Relaxed crystal structures

BaAg2GeTe4 (I-42m), relaxed in r2SCAN:
{"group": "I-42m", "cell": {"a": 7.645, "c": 8.988}, "sites": [["Ba", "2a", 0, 0, 0], ["Ge", "2b", 0, 0, 0.5], ["Ag", "4d", 0, 0.5, 0.25], ["Te", "8i", 0.197, 0.197, 0.3356]]}
